Relaxed structures: bilayer InSiSe3

The layers stand free in vacuum.

One layer alone (2 In, 6 Se and 2 Si atoms), relaxed in r2SCAN+rVV10:
10
Lattice="6.5168 0 0 -3.2584 5.6437 0 0 0 25.92" pbc="T T F"
Se 4.325 0 14.593
Se 1.096 1.898 14.593
Se -2.163 3.746 14.593
Si 0 0 15.223
In 3.258 1.881 16.361
In 0 3.762 16.361
Si 0 0 17.499
Se 2.191 0 18.129
Se -1.096 1.898 18.129
Se 2.163 3.746 18.129
